Relaxed structures: Pnnm NiSb2(110) on I-42d CuAlTe2(110)

3 cells of NiSb2(110) on 2 of CuAlTe2(110), with [1-10] along [1-10]; the film is strained by +4.5% and +3.6% in the plane and −2.4% along its normal. The learned potential PET-MAD placed the film on the substrate, for up to three pairs of terminations. DFT then relaxed up to 6 Å on each side of the interface, with the rest of the substrate held and the rest of the film rigid, and the same atoms of each slab alone.

The interface (18 Al, 18 Cu, 18 Ni, 36 Sb and 36 Te atoms), relaxed in r2SCAN+rVV10:
126
Lattice="4.9333 6.9338 0 -9.7455 6.9338 0 0 0 43.2" pbc="T T F"
Te -0.092 2.566 6.881
Te -2.498 9.5 6.881
Te -4.996 6.087 7.223
Te 2.344 6.087 7.223
Cu -0.404 0.307 7.923
Cu -2.81 7.241 7.923
Al 1.873 3.648 8.014
Al -0.533 10.582 8.014
Cu -0.842 3.397 9.175
Cu -3.248 10.33 9.175
Te -3.499 2.682 9.412
Te -1.187 5.999 9.396
Al -6.095 7.007 9.387
Al 1.245 7.007 9.387
Te -5.905 9.616 9.412
Te -3.593 12.933 9.396
Te 0.058 2.599 11.474
Cu -4.847 3.472 11.457
Te -4.896 6.05 11.546
Te 2.444 6.05 11.546
Al -2.417 6.899 11.518
Te -2.348 9.533 11.474
Cu -7.253 10.406 11.457
Al -4.823 13.833 11.518
Al -1.203 3.467 13.634
Cu -6.076 6.934 13.634
Cu 1.264 6.934 13.634
Te -6.083 9.503 13.596
Te 1.257 9.503 13.596
Al -3.609 10.401 13.634
Te -8.505 6.098 13.672
Te -1.166 6.098 13.672
Te -4.836 6.098 15.724
Te 2.504 6.098 15.724
Cu 0 0 15.761
Te -0.007 2.569 15.799
Al -4.873 3.467 15.761
Al 2.467 3.467 15.761
Cu -2.406 6.934 15.761
Te -2.413 9.503 15.799
Te -3.633 2.631 17.927
Cu -1.203 3.467 17.889
Te -1.21 6.036 17.851
Al -6.076 6.934 17.889
Al 1.264 6.934 17.889
Te -6.039 9.565 17.927
Cu -3.609 10.401 17.889
Te -3.616 12.97 17.851
Te 0.083 2.642 19.948
Te -2.305 9.546 19.915
Al -0.003 0.01 20.026
Cu -4.831 3.493 20.017
Te -4.902 6.042 20.049
Te 2.445 6.038 20.045
Al -2.413 6.914 20.037
Cu -7.243 10.406 20.035
Cu 1.049 7.067 21.92
Al -3.614 10.363 22.028
Te -3.588 2.653 22.093
Cu -6.183 6.915 22.075
Te -6.041 9.469 22.1
Al -1.108 3.435 22.152
Te -3.662 12.994 22.232
Te -1.288 6.089 22.29
Te 2.082 6.056 24.032
Te -2.032 9.414 23.963
Cu 4.52 7.046 24.061
Te 0.332 2.539 24.169
Te -5.095 6.138 24.226
Al -4.369 3.658 24.441
Cu -2.655 6.919 24.479
Al -6.761 10.488 24.453
Sb -3.038 11.024 26.13
Sb 3.756 6.273 26.413
Sb 0.382 8.543 26.369
Ni 0.196 1.489 26.548
Ni -6.309 6.129 26.49
Ni 1.133 6.093 26.504
Ni -2.254 8.451 26.494
Ni -5.562 10.662 26.524
Ni -3.155 3.677 26.605
Sb -1.573 5.768 26.66
Sb -4.822 8.217 26.958
Sb 1.629 3.588 27.11
Sb -1.572 2.423 28.093
Sb -4.834 4.809 28.057
Sb -8.018 7.073 28.056
Sb -1.536 9.382 28.736
Sb 1.72 7.014 28.814
Sb -4.774 11.609 28.827
Sb -1.605 5.858 29.66
Sb -4.821 8.147 29.843
Sb 1.668 3.541 29.944
Ni -0.088 7.97 30.341
Ni -0.93 3.354 30.351
Ni -4.159 5.649 30.351
Ni 3.195 5.658 30.397
Ni -7.414 7.955 30.351
Ni -3.296 10.282 30.393
Sb -0.242 0.854 30.887
Sb -3.49 3.165 30.887
Sb -6.739 5.476 30.887
Sb 1.432 6.64 32.017
Sb -1.816 8.951 32.017
Sb -5.065 11.262 32.017
Sb -0.209 4.33 32.639
Sb -3.457 6.642 32.639
Sb -6.706 8.953 32.639
Sb -0.231 0.859 33.939
Sb -3.48 3.171 33.939
Sb -6.728 5.482 33.939
Ni 1.301 3.012 34.161
Ni -1.948 5.323 34.161
Ni -5.196 7.634 34.161
Ni 2.09 7.564 34.227
Ni -1.159 9.875 34.227
Ni -4.407 12.187 34.227
Sb 2.791 5.11 34.824
Sb -0.458 7.421 34.824
Sb -3.706 9.732 34.824
Sb -0.396 4.067 35.792
Sb -3.644 6.378 35.792
Sb -6.893 8.689 35.792
Sb -2.079 1.695 36.349
Sb -5.327 4.006 36.349
Sb -8.576 6.317 36.349

The strained slab of Pnnm NiSb2(110) alone (18 Ni and 36 Sb atoms), relaxed in r2SCAN+rVV10:
54
Lattice="4.9333 6.9338 0 -9.7455 6.9338 0 0 0 24" pbc="T T F"
Sb 3.568 6.217 6.893
Sb 0.32 8.529 6.893
Sb -2.929 10.84 6.893
Ni 0.114 1.362 7.428
Ni -3.135 3.674 7.428
Ni -6.383 5.985 7.428
Ni 1.021 6.075 7.397
Ni -2.227 8.386 7.397
Ni -5.476 10.698 7.397
Sb 1.653 3.525 7.57
Sb -1.595 5.836 7.57
Sb -4.844 8.147 7.57
Sb -1.558 2.451 8.815
Sb -4.806 4.763 8.815
Sb -8.055 7.074 8.815
Sb 1.73 7.07 9.527
Sb -1.519 9.381 9.527
Sb -4.767 11.692 9.527
Sb 1.67 3.55 10.473
Sb -1.578 5.861 10.473
Sb -4.827 8.172 10.473
Ni -0.918 3.352 11.096
Ni -4.166 5.663 11.096
Ni 3.183 5.675 11.126
Ni -7.415 7.974 11.096
Ni -0.066 7.986 11.126
Ni -3.314 10.297 11.126
Sb -0.253 0.85 11.624
Sb -3.501 3.161 11.624
Sb -6.75 5.472 11.624
Sb 1.421 6.636 12.753
Sb -1.827 8.947 12.753
Sb -5.076 11.259 12.753
Sb -0.22 4.326 13.375
Sb -3.468 6.638 13.375
Sb -6.717 8.949 13.375
Sb -0.242 0.856 14.675
Sb -3.491 3.167 14.675
Sb -6.739 5.478 14.675
Ni 1.29 3.008 14.898
Ni -1.959 5.319 14.898
Ni -5.207 7.63 14.898
Ni 2.079 7.56 14.963
Ni -1.17 9.871 14.963
Ni -4.418 12.183 14.963
Sb 2.78 5.106 15.56
Sb -0.469 7.417 15.56
Sb -3.717 9.728 15.56
Sb -0.407 4.063 16.528
Sb -3.656 6.374 16.528
Sb -6.904 8.685 16.528
Sb -2.09 1.691 17.085
Sb -5.339 4.002 17.085
Sb -8.587 6.314 17.085

The interface (18 Al, 18 Cu, 18 Ni, 36 Sb and 36 Te atoms), relaxed in r2SCAN+rVV10:
126
Lattice="4.9333 6.9338 0 -9.7455 6.9338 0 0 0 43.2" pbc="T T F"
Te -0.092 2.566 6.636
Te -2.498 9.5 6.636
Te -4.996 6.087 6.978
Te 2.344 6.087 6.978
Cu -0.404 0.307 7.677
Cu -2.81 7.241 7.677
Al 1.873 3.648 7.769
Al -0.533 10.582 7.769
Cu -0.842 3.397 8.93
Cu -3.248 10.33 8.93
Al -6.095 7.007 9.142
Al 1.245 7.007 9.142
Te -3.499 2.682 9.167
Te -1.187 5.999 9.15
Te -5.905 9.616 9.167
Te -3.593 12.933 9.15
Te 0.058 2.599 11.229
Cu -4.847 3.472 11.212
Te -2.348 9.533 11.229
Cu -7.253 10.406 11.212
Te -4.896 6.05 11.301
Te 2.444 6.05 11.301
Al -2.417 6.899 11.272
Al -4.823 13.833 11.272
Al -1.203 3.467 13.389
Te -8.505 6.098 13.427
Te -1.166 6.098 13.427
Cu -6.076 6.934 13.389
Cu 1.264 6.934 13.389
Te -6.083 9.503 13.351
Te 1.257 9.503 13.351
Al -3.609 10.401 13.389
Cu 0 0 15.516
Al -4.873 3.467 15.516
Al 2.467 3.467 15.516
Te -4.836 6.098 15.478
Te 2.504 6.098 15.478
Cu -2.406 6.934 15.516
Te -0.007 2.569 15.554
Te -2.413 9.503 15.554
Cu -1.203 3.467 17.643
Te -1.21 6.036 17.606
Al -6.076 6.934 17.643
Al 1.264 6.934 17.643
Cu -3.609 10.401 17.643
Te -3.616 12.97 17.606
Te -3.633 2.631 17.681
Te -6.039 9.565 17.681
Te 0.056 2.658 19.695
Te -2.347 9.55 19.668
Al 0.013 0.035 19.766
Cu -4.866 3.477 19.753
Te -4.891 6.027 19.843
Te 2.483 6.011 19.788
Al -2.415 6.917 19.794
Cu -7.256 10.371 19.797
Al -3.743 10.425 21.705
Te -3.619 2.599 21.813
Cu 1.203 6.979 21.772
Al -1.138 3.476 21.884
Te -8.479 6.098 21.924
Te -6.116 9.374 21.87
Te -1.208 6.122 22.019
Cu -5.968 6.816 22.073
Cu 4.509 7.038 23.576
Te -2.386 9.528 23.722
Te 2.254 5.848 23.842
Al -4.787 3.506 23.996
Te -0.036 2.582 24.07
Cu -2.508 6.985 24.125
Al -7.173 10.203 24.176
Te -4.933 6.131 24.34
Sb 0.532 8.524 25.884
Sb 4.12 6.664 26.138
Sb -2.434 11.312 26.171
Sb -5.922 9.772 26.605
Sb -2.341 7.5 26.719
Sb 0.682 5.241 26.881
Ni -5.087 7.321 27.23
Ni 1.346 2.769 27.423
Ni -1.81 5.125 27.474
Ni 2.177 7.439 27.51
Ni -1.028 9.725 27.517
Ni -4.497 11.818 27.459
Sb -7.707 7.195 27.68
Sb -1.236 2.636 27.817
Sb -4.362 4.867 27.803
Sb 3.587 5.979 29.08
Sb 0.425 8.371 29.074
Sb -2.895 10.534 29.065
Sb 1.969 3.655 29.634
Sb -1.183 6.037 29.646
Sb -4.518 8.186 29.56
Sb -7.77 7.104 30.638
Sb -1.268 2.511 30.721
Sb -4.506 4.819 30.704
Ni 0.242 4.625 31.272
Ni -3.007 6.936 31.272
Ni 4.33 6.936 31.272
Ni -6.255 9.247 31.272
Ni 1.082 9.247 31.272
Ni -2.167 11.559 31.272
Sb 1.755 6.755 31.88
Sb -1.493 9.066 31.88
Sb -4.742 11.377 31.88
Sb 1.722 3.27 32.891
Sb -1.526 5.582 32.891
Sb -4.775 7.893 32.891
Sb 0.082 0.959 33.517
Sb -3.167 3.27 33.517
Sb -6.415 5.582 33.517
Sb 1.788 6.792 34.778
Sb -1.46 9.103 34.778
Sb -4.708 11.415 34.778
Ni 2.455 4.288 35.01
Ni -0.794 6.599 35.01
Ni -4.042 8.911 35.01
Ni -1.639 1.978 35.064
Ni -4.888 4.29 35.064
Ni -8.136 6.601 35.064
Sb -0.131 4.084 35.714
Sb -3.379 6.395 35.714
Sb -6.628 8.706 35.714
Sb 0.18 1.099 36.638
Sb -3.069 3.41 36.638
Sb -6.317 5.721 36.638

The strained slab of Pnnm NiSb2(110) alone (18 Ni and 36 Sb atoms), relaxed in r2SCAN+rVV10:
54
Lattice="4.9333 6.9338 0 -9.7455 6.9338 0 0 0 24" pbc="T T F"
Sb 3.756 6.069 6.657
Sb 0.457 8.416 6.657
Sb -1.988 11.803 7.155
Sb 0.692 5.254 7.458
Sb -2.229 7.496 7.482
Sb -5.978 10.163 7.482
Ni 1.332 2.841 8.237
Ni -1.797 5.067 8.237
Ni 2.159 7.317 8.217
Ni -5.535 6.816 8.313
Ni -1.002 9.661 8.319
Ni -4.335 12.033 8.319
Sb -1.251 2.522 8.514
Sb -4.282 4.669 8.625
Sb -7.974 7.298 8.625
Sb 3.611 6.029 9.813
Sb 0.466 8.266 9.813
Sb -2.919 10.494 9.786
Sb -4.598 8.133 10.296
Sb 2.036 3.695 10.407
Sb -1.221 6.012 10.407
Sb -1.276 2.488 11.422
Sb -4.529 4.795 11.496
Sb -7.776 7.105 11.496
Ni 0.233 4.608 12.029
Ni -3.015 6.92 12.029
Ni 4.322 6.92 12.029
Ni -6.264 9.231 12.029
Ni 1.073 9.231 12.029
Ni -2.175 11.542 12.029
Sb 1.747 6.738 12.637
Sb -1.502 9.05 12.637
Sb -4.75 11.361 12.637
Sb 1.714 3.254 13.649
Sb -1.535 5.565 13.649
Sb -4.783 7.877 13.649
Sb 0.073 0.943 14.274
Sb -3.175 3.254 14.274
Sb -6.424 5.565 14.274
Sb 1.78 6.776 15.535
Sb -1.468 9.087 15.535
Sb -4.717 11.398 15.535
Ni -1.648 1.962 15.822
Ni -4.896 4.273 15.822
Ni 2.446 4.272 15.768
Ni -8.145 6.585 15.822
Ni -0.802 6.583 15.768
Ni -4.051 8.894 15.768
Sb -0.139 4.067 16.471
Sb -3.388 6.378 16.471
Sb -6.636 8.69 16.471
Sb 0.171 1.082 17.395
Sb -3.077 3.394 17.395
Sb -6.326 5.705 17.395

The interface (18 Al, 18 Cu, 18 Ni, 36 Sb and 36 Te atoms), relaxed in r2SCAN+rVV10:
126
Lattice="4.9333 6.9338 0 -9.7455 6.9338 0 0 0 43.2" pbc="T T F"
Te -0.092 2.566 6.779
Te -2.498 9.5 6.779
Te -4.996 6.087 7.121
Te 2.344 6.087 7.121
Cu -0.404 0.307 7.82
Cu -2.81 7.241 7.82
Al 1.873 3.648 7.912
Al -0.533 10.582 7.912
Cu -0.842 3.397 9.072
Cu -3.248 10.33 9.072
Te -3.499 2.682 9.31
Te -1.187 5.999 9.293
Al -6.095 7.007 9.284
Al 1.245 7.007 9.284
Te -5.905 9.616 9.31
Te -3.593 12.933 9.293
Te 0.058 2.599 11.372
Cu -4.847 3.472 11.354
Te -4.896 6.05 11.444
Te 2.444 6.05 11.444
Al -2.417 6.899 11.415
Te -2.348 9.533 11.372
Cu -7.253 10.406 11.354
Al -4.823 13.833 11.415
Al -1.203 3.467 13.531
Cu -6.076 6.934 13.531
Cu 1.264 6.934 13.531
Te -6.083 9.503 13.494
Te 1.257 9.503 13.494
Al -3.609 10.401 13.531
Te -8.505 6.098 13.569
Te -1.166 6.098 13.569
Te -4.836 6.098 15.621
Te 2.504 6.098 15.621
Cu 0 0 15.659
Te -0.007 2.569 15.697
Al -4.873 3.467 15.659
Al 2.467 3.467 15.659
Cu -2.406 6.934 15.659
Te -2.413 9.503 15.697
Te -1.21 6.036 17.748
Te -3.616 12.97 17.748
Te -3.633 2.631 17.824
Cu -1.203 3.467 17.786
Al -6.076 6.934 17.786
Al 1.264 6.934 17.786
Te -6.039 9.565 17.824
Cu -3.609 10.401 17.786
Te 0.123 2.589 19.787
Cu -0.023 10.431 19.85
Te -4.895 6.062 19.95
Al -2.415 6.986 19.902
Te -2.441 9.605 19.905
Al -4.782 13.826 19.945
Te 2.495 5.986 19.953
Cu -7.194 10.352 19.996
Al -1.289 3.518 21.768
Te 1.241 9.441 21.832
Te -1.129 6.118 22.02
Cu 1.328 6.902 22.035
Cu -6.102 7 22.025
Te -8.5 6.072 22.159
Te -6.095 9.565 22.203
Al -3.553 10.326 22.205
Te -4.635 6.014 23.861
Cu 4.574 7.088 23.864
Te -0.234 2.741 23.967
Al -4.723 3.417 24.07
Al 2.237 3.694 24.223
Cu -2.188 6.722 24.328
Te -2.236 9.382 24.307
Te 2.234 6.298 24.403
Sb -3.031 2.993 26.154
Sb -8.992 7.152 26.167
Sb -6.454 5.601 26.317
Sb -1.417 5.401 26.535
Sb -7.724 9.74 26.775
Sb -4.549 7.719 26.883
Sb 2.009 6.386 27.63
Sb -1.218 8.731 27.846
Sb -4.481 11.068 27.903
Ni 0.43 4.3 28.206
Ni 4.553 6.61 28.343
Ni 1.347 8.834 28.313
Ni -2.779 6.615 28.367
Ni -1.903 11.192 28.422
Ni -6.034 9.017 28.515
Sb -4.251 4.449 28.74
Sb -1.021 2.147 28.821
Sb -7.532 6.836 28.898
Sb -1.019 5.612 29.904
Sb 2.147 3.421 29.986
Sb -4.26 7.961 29.976
Sb 0.608 7.958 30.534
Sb 3.886 5.666 30.56
Sb -2.617 10.271 30.609
Sb -1.002 2.219 31.725
Sb -4.25 4.53 31.725
Sb -7.499 6.841 31.725
Ni 1.578 2.411 32.246
Ni -1.67 4.722 32.246
Ni -4.919 7.034 32.246
Ni 2.412 7.03 32.221
Ni -0.836 9.341 32.221
Ni -4.085 11.652 32.221
Sb 0.91 4.912 32.878
Sb -2.338 7.224 32.878
Sb -5.587 9.535 32.878
Sb 4.214 6.124 33.831
Sb 0.966 8.435 33.831
Sb -2.283 10.746 33.831
Sb 0.927 1.494 34.508
Sb -2.321 3.805 34.508
Sb -5.57 6.116 34.508
Sb 0.903 4.899 35.766
Sb -2.345 7.21 35.766
Sb -5.594 9.521 35.766
Ni -0.645 2.723 35.915
Ni -3.894 5.034 35.915
Ni -7.142 7.345 35.915
Ni 3.523 5.142 35.985
Ni 0.274 7.454 35.985
Ni -2.974 9.765 35.985
Sb 2.822 7.595 36.448
Sb -0.427 9.906 36.448
Sb -3.675 12.217 36.448

The strained slab of Pnnm NiSb2(110) alone (18 Ni and 36 Sb atoms), relaxed in r2SCAN+rVV10:
54
Lattice="4.9333 6.9338 0 -9.7455 6.9338 0 0 0 24" pbc="T T F"
Sb -0.025 0.965 6.855
Sb -2.538 2.746 6.853
Sb -5.744 5.16 7.037
Sb 1.996 3.06 7.504
Sb -1.164 5.33 7.499
Sb -4.428 7.749 7.505
Sb -1.231 8.787 8.516
Sb -4.521 11.059 8.5
Sb 2.028 6.467 8.582
Ni 4.599 6.622 9.033
Ni 1.362 8.92 9.046
Ni -2.012 11.261 9.047
Ni -2.713 6.634 9.105
Ni -6.038 8.929 9.112
Ni 0.534 4.362 9.165
Sb -4.174 4.461 9.383
Sb -0.98 2.215 9.453
Sb -7.53 6.809 9.471
Sb -4.269 7.929 10.65
Sb 2.274 3.354 10.691
Sb -0.984 5.681 10.689
Sb -2.629 10.262 11.236
Sb 3.905 5.695 11.255
Sb 0.662 7.995 11.262
Sb -1.009 2.216 12.417
Sb -4.257 4.527 12.417
Sb -7.506 6.838 12.417
Ni 1.571 2.408 12.939
Ni -1.677 4.72 12.939
Ni -4.926 7.031 12.939
Ni 2.405 7.027 12.913
Ni -0.843 9.338 12.913
Ni -4.092 11.65 12.913
Sb 0.903 4.91 13.57
Sb -2.345 7.221 13.57
Sb -5.594 9.532 13.57
Sb 4.207 6.121 14.524
Sb 0.959 8.432 14.524
Sb -2.29 10.744 14.524
Sb 0.92 1.491 15.2
Sb -2.328 3.802 15.2
Sb -5.577 6.114 15.2
Sb 0.896 4.896 16.458
Sb -2.352 7.207 16.458
Sb -5.601 9.518 16.458
Ni -0.652 2.72 16.608
Ni -3.901 5.032 16.608
Ni -7.149 7.343 16.608
Ni 3.516 5.14 16.677
Ni 0.267 7.451 16.677
Ni -2.981 9.762 16.677
Sb 2.815 7.592 17.14
Sb -0.434 9.903 17.14
Sb -3.682 12.214 17.14
